Relaxed structures from a DFT study of a Si dangling bond (backed by two Si and one Ge) near the interface of HfO2/SiO2 on Si0.5Ge0.5(001) strained to Si

They can include metastable forms and reference structures, such as a clean host or a free molecule. Learned potentials proposed many of the starting structures, and made any amorphous part.

A periodic cell (Ge40H3Hf33O130Si82, charge -1), relaxed in r2SCAN:
288
Lattice="10.8885 0 0 0 10.8885 0 1.0953 -0.3708 38.3968" pbc="T T T"
O 8.31 8.111 0.035
Si 9.459 9.259 0.142
Si 4.032 3.849 0.166
Si 1.968 7.042 0.247
Si 4.033 9.424 0.234
Si 1.595 1.728 0.272
Si 7.211 6.957 0.348
Si 7.481 1.796 0.433
Si 9.114 3.603 0.44
Si 0.2 8.096 1.442
Si 2.828 0.079 1.498
Si 5.642 2.737 1.547
Ge 5.6 8.211 1.535
Si 8.473 0.03 1.574
Si 3.023 5.476 1.581
Ge 0.071 2.784 1.678
Si 8.306 5.4 1.681
Si 4.248 1.369 2.916
Si 9.758 6.779 2.942
Ge 1.536 9.506 2.891
Ge 7.013 9.587 2.949
Ge 1.549 4.184 2.985
Ge 4.315 6.826 3.036
Ge 9.748 1.306 3.113
Ge 6.925 4.078 3.069
Si 5.579 0.012 4.348
Si 2.912 2.733 4.314
Si 8.382 8.158 4.304
Si 8.353 2.722 4.425
Si 0.167 5.481 4.415
Si 2.918 8.211 4.361
Ge 5.632 5.472 4.506
Ge 0.253 10.829 4.461
Ge 6.973 1.345 5.767
Ge 1.611 1.401 5.815
Ge 4.186 4.078 5.81
Si 9.717 4.087 5.797
Ge 1.568 6.837 5.767
Ge 7.064 6.866 5.835
Si 4.267 9.541 5.781
Ge 9.671 9.492 5.801
Si 2.951 0.011 7.203
Si 8.348 0.014 7.182
Ge 5.613 2.723 7.196
Si 11.053 2.726 7.197
Si 8.393 5.441 7.208
Si 2.899 5.495 7.205
Si 5.612 8.19 7.2
Ge 11.074 8.155 7.225
Ge 4.265 1.371 8.648
Si 9.691 1.357 8.576
Ge 1.553 4.107 8.581
Ge 6.994 4.103 8.609
Si 4.272 6.81 8.595
Ge 7.016 9.537 8.597
Ge 1.567 9.556 8.616
Ge 9.696 6.801 8.658
Si 10.998 -0.018 9.976
Si 8.337 2.69 9.982
Si 2.941 2.805 10.005
Si 5.595 5.442 10.002
Si 2.954 8.179 9.989
Si 8.354 8.193 10.043
Ge 5.675 0.018 10.055
Ge 11.086 5.44 10.068
Ge 1.554 1.358 11.248
Ge 9.628 4.063 11.408
Ge 6.963 6.806 11.396
Ge 1.599 6.859 11.436
Ge 4.305 9.512 11.44
Ge 7.035 1.387 11.518
Si 4.299 4.107 11.463
Si 9.68 9.542 11.457
Si 2.946 0.103 12.673
Ge 11.053 2.64 12.705
Si 2.993 5.526 12.831
Si 8.308 5.469 12.809
Si 11.068 8.203 12.812
Si 8.318 -0.07 12.938
Si 5.598 2.716 12.904
Ge 5.689 8.182 12.938
Ge 1.565 4.078 14.01
Ge 1.64 9.612 14.051
Si 4.292 1.238 14.227
Ge 9.741 1.288 14.249
Si 9.689 6.836 14.157
Ge 6.96 4.125 14.295
Ge 4.193 6.918 14.398
Ge 6.952 9.586 14.531
Si 2.668 2.499 15.347
Si 10.902 5.233 15.332
Si 0.552 0.203 15.504
Si 8.705 2.995 15.473
Si 3.351 8.894 15.549
Si 5.845 5.785 15.628
Si 8.239 7.872 15.744
Si 5.118 10.555 15.849
O 1.561 1.423 15.913
O 9.821 4.119 15.945
O 7.064 6.78 16.063
H 0.758 5.879 16.435
O 3.105 3.31 16.7
O 8.175 2.239 16.823
O 11.212 10.296 16.93
O 2.497 8.689 16.99
O 5.157 5.403 17.059
O 8.944 8.069 17.24
Si 1.305 9.373 17.854
Si 2.624 3.37 18.237
Si 7.893 2.725 18.33
O 6.508 3.558 18.299
O 10.056 5.909 18.328
O 1.103 3.978 18.37
Si 5.332 4.65 18.458
Si 9.813 7.504 18.488
O 11.246 8.248 18.541
O 9.269 3.462 18.827
O 2.696 1.891 18.868
Si 10.543 4.488 18.949
O 3.844 4.198 18.954
O 1.971 10.243 19.055
O 7.523 1.489 19.281
O 5.935 5.596 19.637
Si 2.093 0.764 19.832
O 9.034 7.749 19.937
O 0.597 1.301 20.216
O 6.708 10.075 20.31
O 10.774 4.725 20.531
Si 7.573 0.551 20.571
O 9.163 0.249 20.796
Si 6.41 5.186 21.128
O 2.962 0.606 21.19
Si 10.43 1.039 21.379
O 7.86 4.539 21.399
Si 9.229 7.991 21.528
Hf 6.034 8.794 21.614
O 5.319 4.147 21.773
O 6.406 6.654 21.847
O 10.392 8.952 21.921
O 7.101 1.226 21.959
O 3.292 5.761 21.989
Hf 9.756 4.471 22.126
O 10.065 2.419 22.233
O 4.184 8.237 22.226
O 9.356 6.58 22.39
O 7.886 8.563 22.366
O 2.871 3.153 22.497
Si 3.921 4.366 22.517
O 1.584 7.697 22.476
O 11.096 0.287 22.657
Si 3.047 7.186 22.696
O 5.442 10.268 22.89
Hf 3.168 1.039 23.095
Hf 0.726 9.237 23.443
O 11.322 4.818 23.466
Hf 7.615 6.632 23.645
O 2.621 9.961 23.608
Hf 6.608 0.853 23.84
O 4.927 1.953 23.896
O 1.622 1.819 24.065
O 6.502 5.005 24.147
O 3.873 4.599 24.177
Hf 10.467 1.545 24.273
O 8.439 1.981 24.329
O 8.891 4.868 24.274
O 3.376 7.204 24.373
O 5.915 7.61 24.374
Hf 4.477 9.191 24.436
Hf 1.875 3.832 24.492
Hf 10.46 6.035 25.049
O 11.493 7.832 24.983
O 8.76 7.454 25.105
O 10.664 10.605 25.053
O 6.252 10.15 25.208
Hf 7.538 3.607 25.332
Hf 5.073 5.924 25.308
O 3.748 0.337 25.386
O 11.027 3.076 25.581
O 1.408 5.483 25.788
O 6.608 1.674 25.86
Hf 4.57 2.197 26.032
O 2.747 3.014 26.223
O 5.62 4.011 26.26
Hf 2.188 7.319 26.328
O 3.747 8.773 26.346
O 6.731 6.274 26.651
O 3.79 6.024 26.832
O 8.636 9.77 26.842
O 9.819 5.997 26.927
Hf 6.852 -0.24 27.069
Hf 8.33 7.585 27.098
Hf 10.556 10.421 27.106
O 1.487 0.775 27.171
O 8.028 3.757 27.228
O 1.313 9.121 27.19
Hf 3.055 10.474 27.221
O 9.956 1.452 27.356
Hf 0.971 2.716 27.474
O 4.723 0.896 27.674
O 6.522 8.824 27.876
Hf 6.54 4.914 28.213
O 10.004 7.945 28.34
O 1.974 6.905 28.392
O 7.296 1.135 28.508
O 10.421 3.914 28.521
O 2.269 3.794 28.64
Hf 8.908 2.496 28.697
O 4.934 3.675 28.785
Hf 3.41 5.473 28.814
O 8.055 6.17 28.87
Hf 9.987 5.856 29.069
O 5.255 6.392 29.169
O 2.804 9.72 29.189
O 10.651 10.334 29.193
Hf 0.864 8.511 29.299
Hf 5.628 1.881 29.524
O 0.955 1.868 29.668
O 7.329 3.467 29.725
Hf 5.795 8.331 29.706
O 5.442 10.49 29.985
O 3.758 1.508 30.215
O 11.098 6.936 30.434
Hf 2.387 2.971 30.518
O 9.309 1.879 30.592
O 2.934 5.115 30.701
O 7.41 8.202 30.686
Hf 3.637 10.364 30.841
Hf 10.929 0.489 30.904
O 9.566 4.664 31.055
O 4.434 8.471 31.207
O 0.946 9.36 31.208
O 5.878 2.507 31.56
Hf 7.958 3.242 31.715
O 1.975 0.855 31.92
O 1.084 3.687 31.97
Si 10.604 4.5 32.274
Si 7.739 8.4 32.255
O 3.529 3.38 32.389
O 7.103 4.927 32.394
O 9.199 7.838 32.518
Hf 11.192 7.868 32.466
O 9.909 0.091 32.594
O 2.42 7.212 32.578
O 7.491 9.948 32.626
Si 4.859 2.601 32.836
Hf 2.54 5.183 32.78
O 7.831 1.7 32.94
O 11.261 5.811 32.94
O 3.24 9.836 33.016
O 6.528 7.588 33.072
Si 8.435 0.243 33.239
O 4.288 1.115 33.199
Si 2.775 0.474 33.309
O 4.752 5.942 33.257
Hf 4.082 7.95 33.278
O 9.785 3.577 33.369
Si 6.402 5.935 33.411
O 5.462 3.319 34.171
O 11.214 8.719 34.255
O 1.948 0.772 34.625
O 2.468 5.196 34.738
O 7.209 5.836 34.824
O 8.285 0.062 34.861
Si 10.005 3.427 35.036
O 3.443 7.61 35.132
O 11.53 2.873 35.375
O 3.506 2.537 35.637
O 8.803 2.506 35.561
O 9.669 4.912 35.561
O 9.28 7.462 35.559
Si 5.133 2.795 35.701
Si 10.777 8.135 35.691
O 6.213 1.56 35.822
Si 1.978 1.947 35.757
Si 8.515 6.05 35.785
Si 2.468 6.447 35.764
Si 7.827 1.237 35.874
O 11.846 6.972 36.036
O 10.839 9.207 36.938
O 5.466 3.788 36.95
O 1.889 1.245 37.21
O 2.887 5.878 37.225
O 7.911 5.95 37.285
O 8.16 0.778 37.372
H 5.733 9.601 37.386
H 10.675 3.639 37.495
O 4.009 7.934 38.202
O 3.941 2.365 38.385

A periodic cell (Ge40H3Hf33O130Si82, charge +1), relaxed in r2SCAN:
288
Lattice="10.8885 0 0 0 10.8885 0 1.0953 -0.3708 38.3968" pbc="T T T"
O 2.826 2.764 0.024
O 8.286 8.146 0.069
Si 9.446 9.282 0.131
Si 4.019 3.872 0.156
Si 1.954 7.06 0.232
Si 4.014 9.452 0.22
Si 1.575 1.752 0.264
Si 7.193 6.979 0.338
Si 7.47 1.819 0.418
Si 9.101 3.632 0.429
Si 0.184 8.114 1.431
Si 2.811 0.105 1.49
Si 5.63 2.759 1.537
Ge 5.58 8.239 1.525
Si 8.462 0.057 1.565
Si 3.01 5.501 1.574
Ge 0.051 2.81 1.673
Si 8.287 5.423 1.676
Si 4.23 1.394 2.901
Si 9.739 6.804 2.929
Ge 1.517 9.528 2.874
Ge 6.994 9.621 2.934
Ge 1.53 4.212 2.971
Ge 4.292 6.858 3.024
Ge 9.727 1.335 3.105
Ge 6.905 4.104 3.057
Si 5.558 0.043 4.337
Si 2.891 2.758 4.297
Si 8.359 8.185 4.285
Ge 0.234 -0.036 4.442
Si 8.332 2.753 4.415
Si 0.144 5.505 4.402
Si 2.894 8.24 4.353
Ge 5.608 5.499 4.49
Ge 1.589 1.424 5.794
Ge 6.945 1.385 5.756
Ge 4.159 4.109 5.79
Si 9.699 4.113 5.784
Ge 1.537 6.864 5.755
Ge 7.04 6.891 5.815
Ge 9.646 9.524 5.776
Si 4.25 9.568 5.765
Si 2.931 0.035 7.18
Si 8.32 0.046 7.155
Si 11.034 2.747 7.179
Ge 5.59 2.775 7.193
Si 2.869 5.519 7.187
Si 8.369 5.468 7.191
Si 5.59 8.212 7.183
Ge 11.035 8.186 7.212
Si 9.663 1.38 8.546
Ge 4.242 1.398 8.618
Ge 1.533 4.126 8.563
Ge 6.981 4.151 8.614
Si 4.249 6.828 8.57
Ge 9.669 6.815 8.645
Ge 1.547 9.578 8.587
Ge 7.001 9.558 8.568
Si 10.972 0.003 9.932
Ge 5.661 0.044 10.02
Si 8.325 2.718 9.969
Si 2.925 2.825 9.985
Si 5.573 5.507 10.018
Si 2.913 8.177 9.958
Si 8.327 8.227 10.039
Ge 11.057 5.453 10.054
Ge 1.472 1.419 11.2
Si 4.286 4.129 11.436
Ge 9.568 4.125 11.405
Ge 1.569 6.862 11.421
Ge 6.932 6.89 11.438
Ge 4.238 9.565 11.366
Si 9.688 9.554 11.421
Ge 7.016 1.406 11.487
Si 2.833 0.117 12.593
Ge 11.011 2.691 12.709
Si 2.953 5.503 12.803
Si 11.034 8.192 12.798
Si 8.362 -0.019 12.877
Si 5.618 2.767 12.869
Si 8.249 5.497 12.854
Ge 5.562 8.329 13.041
Ge 1.579 4.046 14.025
Ge 1.612 9.595 14.023
Si 4.239 1.278 14.072
Si 9.718 6.787 14.168
Ge 9.767 1.284 14.251
Ge 6.971 4.096 14.345
Ge 4.188 6.806 14.391
Ge 7.232 9.563 14.553
Si 5.026 10.199 15.053
Si 2.662 2.464 15.39
Si 10.929 5.188 15.368
Si 0.55 0.163 15.528
Si 8.718 2.949 15.518
Si 3.221 8.693 15.509
Si 5.851 5.75 15.676
Si 8.321 7.774 15.804
O 1.569 1.375 15.919
O 9.827 4.091 15.951
O 7.036 6.81 16.045
H 0.773 5.861 16.46
O 3.127 3.262 16.719
O 8.197 2.177 16.849
O 11.203 10.249 16.934
O 2.508 8.704 16.997
O 5.138 5.429 17.093
O 8.979 8.008 17.278
Si 1.302 9.362 17.898
O 6.538 3.574 18.206
Si 2.644 3.333 18.277
O 10.094 5.864 18.334
Si 7.899 2.707 18.358
O 1.123 3.94 18.372
Si 5.356 4.64 18.485
O 11.277 8.204 18.549
Si 9.847 7.448 18.55
O 9.289 3.428 18.82
O 2.723 1.848 18.876
O 3.871 4.165 18.959
Si 10.567 4.446 18.992
O 1.983 10.239 19.061
O 7.455 1.504 19.309
O 5.974 5.567 19.649
Si 2.111 0.75 19.883
O 9.052 7.713 19.957
O 0.618 1.295 20.236
O 6.712 10.062 20.316
Si 7.572 0.538 20.594
O 10.798 4.693 20.555
O 9.176 0.271 20.739
O 2.987 0.579 21.216
Si 6.437 5.182 21.161
Si 10.427 1.038 21.392
O 7.885 4.522 21.393
Si 9.247 7.986 21.557
Hf 6.043 8.801 21.664
O 5.335 4.146 21.783
O 6.44 6.66 21.848
O 10.427 8.948 21.884
O 7.131 1.198 21.989
O 3.305 5.75 21.993
O 10.065 2.417 22.237
Hf 9.767 4.462 22.171
O 4.189 8.225 22.189
O 9.371 6.576 22.406
O 7.915 8.574 22.384
O 2.899 3.136 22.505
Si 3.936 4.36 22.534
O 1.594 7.687 22.477
O 11.067 0.273 22.67
Si 3.06 7.181 22.695
O 5.429 10.281 22.915
Hf 3.196 1.033 23.14
Hf 0.735 9.226 23.449
O 11.339 4.815 23.476
O 2.623 9.949 23.616
Hf 7.633 6.644 23.674
Hf 6.622 0.848 23.882
O 4.95 1.963 23.922
O 1.626 1.808 24.063
O 6.516 5.016 24.147
O 3.882 4.601 24.188
Hf 10.473 1.532 24.299
O 8.448 1.982 24.342
O 8.906 4.864 24.276
O 3.395 7.21 24.371
O 5.925 7.626 24.36
Hf 1.887 3.824 24.509
Hf 4.476 9.196 24.464
O 11.507 7.823 24.985
Hf 10.474 6.029 25.071
O 8.781 7.457 25.121
O 10.675 10.593 25.064
O 6.256 10.149 25.231
Hf 7.544 3.608 25.344
Hf 5.083 5.929 25.312
O 3.751 0.34 25.379
O 11.038 3.075 25.588
O 1.424 5.478 25.8
O 6.623 1.673 25.885
Hf 4.585 2.204 26.06
O 2.756 3.006 26.231
O 5.629 4.016 26.255
Hf 2.197 7.317 26.341
O 3.754 8.774 26.361
O 6.741 6.274 26.647
O 3.803 6.027 26.836
O 9.831 5.993 26.942
O 8.637 9.77 26.854
Hf 6.853 -0.248 27.098
Hf 8.337 7.589 27.118
Hf 10.556 10.418 27.12
O 1.489 0.775 27.175
O 8.036 3.759 27.235
O 1.317 9.118 27.196
Hf 3.053 10.475 27.233
O 9.957 1.452 27.358
Hf 0.973 2.714 27.489
O 4.727 0.885 27.681
O 6.533 8.809 27.888
Hf 6.546 4.916 28.218
O 10.011 7.946 28.349
O 1.981 6.902 28.399
O 7.302 1.131 28.527
O 10.426 3.912 28.533
O 2.277 3.788 28.648
Hf 8.912 2.494 28.706
O 4.941 3.661 28.769
Hf 3.414 5.469 28.819
O 8.059 6.174 28.875
Hf 9.991 5.853 29.082
O 5.261 6.382 29.176
O 2.803 9.722 29.192
O 10.654 10.334 29.203
Hf 0.87 8.512 29.306
Hf 5.632 1.881 29.533
O 0.957 1.865 29.672
O 7.331 3.47 29.73
Hf 5.799 8.323 29.717
O 5.442 10.479 29.984
O 3.763 1.507 30.226
O 11.102 6.939 30.445
Hf 2.388 2.967 30.528
O 9.311 1.883 30.603
O 2.941 5.113 30.707
O 7.415 8.2 30.696
Hf 3.64 10.362 30.843
Hf 10.93 0.49 30.912
O 9.564 4.671 31.061
O 4.432 8.467 31.214
O 0.952 9.363 31.215
O 5.879 2.51 31.567
Hf 7.958 3.246 31.719
O 1.977 0.862 31.927
O 1.083 3.694 31.974
Si 10.604 4.508 32.277
Si 7.738 8.405 32.265
O 3.526 3.381 32.4
O 7.103 4.929 32.403
O 9.198 7.844 32.538
Hf 11.19 7.871 32.465
O 9.908 0.092 32.604
O 2.419 7.217 32.587
O 7.487 9.953 32.635
Si 4.858 2.606 32.84
Hf 2.539 5.188 32.779
O 11.259 5.816 32.95
O 7.832 1.709 32.956
O 3.244 9.842 33.023
O 6.524 7.592 33.081
Si 8.433 0.247 33.242
O 4.29 1.124 33.222
Si 2.778 0.479 33.314
O 4.747 5.945 33.265
Hf 4.083 7.955 33.278
O 9.784 3.585 33.374
Si 6.397 5.939 33.412
O 5.459 3.33 34.175
O 11.222 8.722 34.262
O 1.948 0.781 34.631
O 2.457 5.198 34.745
O 7.203 5.842 34.831
O 8.282 0.068 34.868
Si 9.998 3.437 35.033
O 3.442 7.617 35.143
O 11.521 2.883 35.39
O 8.801 2.518 35.579
O 9.664 4.919 35.575
O 9.28 7.471 35.579
O 3.501 2.547 35.662
Si 5.127 2.805 35.696
Si 10.779 8.141 35.688
O 6.208 1.575 35.839
Si 1.971 1.96 35.751
Si 8.511 6.058 35.778
Si 2.463 6.455 35.757
Si 7.821 1.249 35.866
O 11.848 6.987 36.067
O 10.828 9.222 36.94
O 5.456 3.801 36.955
O 1.873 1.263 37.216
O 2.888 5.884 37.227
O 7.904 5.965 37.288
O 8.146 0.788 37.375
H 5.717 9.632 37.377
H 10.685 3.687 37.502
O 3.986 7.963 38.213

A periodic cell (Ge40H3Hf33O130Si82, net moment 1 μB), relaxed in r2SCAN:
288
Lattice="10.8885 0 0 0 10.8885 0 1.0953 -0.3708 38.3968" pbc="T T T"
O 2.844 2.743 0.001
O 8.306 8.121 0.048
Si 9.459 9.265 0.137
Si 4.033 3.854 0.159
Si 1.968 7.047 0.239
Si 4.032 9.431 0.228
Si 1.592 1.734 0.267
Si 7.21 6.961 0.342
Si 7.483 1.802 0.424
Si 9.115 3.611 0.433
Si 0.199 8.1 1.436
Si 2.827 0.087 1.493
Si 5.643 2.743 1.54
Ge 5.598 8.217 1.529
Si 8.474 0.038 1.568
Si 3.023 5.483 1.575
Ge 0.069 2.79 1.673
Si 8.305 5.405 1.677
Si 4.249 1.376 2.908
Si 9.757 6.785 2.935
Ge 1.535 9.511 2.883
Ge 7.012 9.597 2.94
Ge 1.548 4.191 2.976
Ge 4.313 6.834 3.029
Ge 9.746 1.314 3.107
Ge 6.925 4.085 3.062
Si 5.579 0.019 4.341
Si 2.911 2.741 4.304
Si 8.38 8.166 4.293
Si 8.352 2.73 4.417
Si 0.166 5.486 4.407
Si 2.917 8.219 4.354
Ge 5.63 5.479 4.496
Ge 0.252 10.834 4.451
Ge 1.61 1.406 5.803
Ge 6.972 1.354 5.758
Ge 4.184 4.086 5.799
Si 9.717 4.094 5.789
Ge 1.565 6.843 5.759
Ge 7.062 6.872 5.823
Si 4.267 9.548 5.773
Ge 9.669 9.499 5.79
Si 2.95 0.017 7.191
Si 8.347 0.021 7.17
Ge 5.612 2.734 7.184
Si 11.054 2.73 7.184
Si 8.391 5.448 7.196
Si 2.896 5.5 7.195
Si 5.611 8.195 7.188
Ge 11.069 8.161 7.213
Ge 4.264 1.379 8.633
Si 9.691 1.363 8.563
Ge 1.551 4.11 8.57
Ge 6.994 4.113 8.6
Si 4.27 6.816 8.582
Ge 9.694 6.803 8.648
Ge 7.017 9.541 8.582
Ge 1.566 9.559 8.601
Ge 5.675 0.024 10.035
Si 10.999 -0.014 9.958
Si 8.342 2.7 9.967
Si 2.942 2.809 9.992
Si 5.594 5.456 9.993
Si 2.945 8.177 9.976
Si 8.352 8.199 10.031
Ge 11.08 5.438 10.056
Ge 1.539 1.373 11.232
Si 4.297 4.118 11.445
Ge 9.62 4.072 11.406
Ge 6.968 6.812 11.392
Ge 1.591 6.856 11.424
Ge 4.297 9.522 11.413
Si 9.685 9.543 11.437
Ge 7.036 1.393 11.495
Si 2.916 0.092 12.643
Ge 11.044 2.646 12.703
Si 2.974 5.511 12.818
Si 8.299 5.469 12.817
Si 11.053 8.19 12.798
Si 8.344 -0.043 12.906
Si 5.624 2.749 12.874
Ge 5.66 8.183 12.923
Ge 1.555 4.073 14.015
Ge 1.609 9.611 14.035
Si 4.251 1.309 14.151
Si 9.696 6.818 14.161
Ge 9.748 1.291 14.254
Ge 6.968 4.121 14.314
Ge 4.202 6.871 14.381
Ge 7.055 9.53 14.479
Si 10.903 5.221 15.348
Si 2.644 2.508 15.37
Si 0.544 0.192 15.517
Si 8.705 2.979 15.495
Si 3.257 8.784 15.521
Si 5.045 10.41 15.459
Si 5.843 5.77 15.654
Si 8.267 7.829 15.767
O 1.569 1.4 15.917
O 9.819 4.11 15.952
O 7.052 6.785 16.073
H 0.764 5.874 16.444
O 3.102 3.299 16.716
O 8.175 2.212 16.834
O 11.209 10.275 16.93
O 2.493 8.679 16.996
O 5.133 5.418 17.073
O 8.955 8.057 17.249
Si 1.299 9.368 17.876
O 6.504 3.563 18.247
Si 7.883 2.721 18.341
Si 2.62 3.362 18.262
O 10.061 5.897 18.325
O 1.098 3.965 18.373
Si 5.331 4.65 18.47
Si 9.816 7.487 18.514
O 11.25 8.236 18.55
O 9.262 3.456 18.822
O 2.703 1.878 18.876
O 3.844 4.193 18.961
Si 10.539 4.478 18.968
O 1.987 10.245 19.047
O 7.476 1.499 19.292
O 5.951 5.583 19.639
Si 2.098 0.758 19.856
O 9.029 7.739 19.942
O 0.6 1.288 20.221
O 6.699 10.071 20.309
O 10.772 4.72 20.54
Si 7.564 0.546 20.58
O 9.161 0.26 20.762
Si 6.418 5.187 21.142
O 2.969 0.592 21.202
Si 10.421 1.037 21.382
O 7.866 4.53 21.394
Si 9.23 7.991 21.538
Hf 6.033 8.801 21.639
O 5.321 4.149 21.774
O 6.419 6.66 21.844
O 10.405 8.949 21.897
O 7.109 1.212 21.972
O 3.292 5.756 21.989
Hf 9.755 4.467 22.148
O 10.061 2.419 22.229
O 4.181 8.232 22.206
O 9.354 6.58 22.391
O 7.895 8.573 22.373
O 2.882 3.145 22.499
Si 3.924 4.364 22.523
O 1.584 7.692 22.474
O 11.071 0.279 22.662
Si 3.049 7.184 22.694
O 5.427 10.278 22.901
Hf 3.18 1.035 23.117
Hf 0.724 9.231 23.443
O 11.326 4.816 23.468
O 2.615 9.955 23.61
Hf 7.62 6.64 23.658
Hf 6.611 0.851 23.861
O 4.935 1.96 23.909
O 1.619 1.812 24.059
O 6.505 5.012 24.143
O 3.873 4.601 24.18
Hf 10.465 1.538 24.284
O 8.44 1.983 24.331
O 8.894 4.868 24.271
O 3.381 7.208 24.37
O 5.915 7.62 24.364
Hf 4.471 9.194 24.449
Hf 1.877 3.827 24.498
O 11.496 7.827 24.981
Hf 10.464 6.032 25.058
O 8.768 7.455 25.11
O 10.666 10.599 25.057
O 6.251 10.149 25.217
Hf 7.537 3.608 25.335
Hf 5.075 5.927 25.308
O 3.746 0.338 25.379
O 11.03 3.075 25.582
O 1.414 5.48 25.791
O 6.613 1.673 25.871
Hf 4.575 2.2 26.046
O 2.748 3.009 26.223
O 5.621 4.013 26.253
Hf 2.189 7.317 26.333
O 3.748 8.773 26.352
O 6.734 6.272 26.645
O 3.793 6.025 26.831
O 8.634 9.769 26.846
O 9.822 5.994 26.932
Hf 6.85 -0.246 27.082
Hf 8.331 7.586 27.106
Hf 10.553 10.418 27.112
O 1.486 0.774 27.17
O 8.029 3.757 27.227
O 1.312 9.118 27.191
Hf 3.051 10.473 27.226
O 9.955 1.451 27.354
Hf 0.97 2.713 27.48
O 4.723 0.888 27.674
O 6.526 8.814 27.879
Hf 6.542 4.914 28.213
O 10.005 7.944 28.343
O 1.976 6.902 28.393
O 7.298 1.132 28.514
O 10.422 3.912 28.524
O 2.273 3.79 28.64
Hf 8.909 2.494 28.699
O 4.937 3.665 28.773
Hf 3.41 5.47 28.814
O 8.055 6.171 28.87
Hf 9.987 5.853 29.074
O 5.257 6.385 29.169
O 2.801 9.72 29.188
O 10.651 10.333 29.196
Hf 0.865 8.51 29.301
Hf 5.63 1.879 29.527
O 0.956 1.865 29.667
O 7.33 3.468 29.724
Hf 5.797 8.325 29.71
O 5.442 10.482 29.98
O 3.76 1.505 30.216
O 11.099 6.935 30.436
Hf 2.388 2.967 30.52
O 9.309 1.879 30.593
O 2.938 5.111 30.701
O 7.413 8.199 30.688
Hf 3.639 10.361 30.84
Hf 10.93 0.488 30.906
O 9.566 4.666 31.055
O 4.433 8.466 31.207
O 0.947 9.359 31.209
O 5.879 2.507 31.56
Hf 7.959 3.242 31.715
O 1.977 0.856 31.92
O 1.084 3.688 31.968
Si 10.605 4.501 32.273
Si 7.74 8.4 32.258
O 3.529 3.378 32.392
O 7.104 4.926 32.396
O 9.2 7.838 32.525
Hf 11.192 7.867 32.465
O 9.909 0.091 32.596
O 2.421 7.211 32.58
O 7.49 9.948 32.627
Si 4.86 2.6 32.836
Hf 2.541 5.183 32.778
O 7.832 1.702 32.945
O 11.262 5.811 32.942
O 3.242 9.836 33.015
O 6.528 7.588 33.074
Si 8.435 0.243 33.238
O 4.29 1.115 33.204
Si 2.777 0.473 33.308
O 4.752 5.941 33.259
Hf 4.084 7.949 33.277
O 9.787 3.578 33.369
Si 6.402 5.935 33.41
O 5.463 3.32 34.17
O 11.22 8.718 34.257
O 1.95 0.773 34.625
O 2.466 5.194 34.74
O 7.209 5.837 34.826
O 8.286 0.061 34.862
Si 10.005 3.428 35.033
O 3.445 7.61 35.135
O 11.529 2.874 35.38
O 3.507 2.538 35.646
O 8.805 2.508 35.566
O 9.67 4.912 35.564
O 9.283 7.463 35.566
Si 5.134 2.795 35.697
Si 10.781 8.134 35.689
O 6.214 1.563 35.828
Si 1.978 1.949 35.753
Si 8.516 6.051 35.78
Si 2.469 6.447 35.759
Si 7.827 1.239 35.869
O 11.849 6.974 36.048
O 10.839 9.21 36.938
O 5.466 3.79 36.95
O 1.887 1.248 37.211
O 2.892 5.877 37.224
O 7.912 5.952 37.285
O 8.159 0.778 37.371
H 5.733 9.611 37.383
H 10.686 3.655 37.496
O 4.005 7.943 38.205
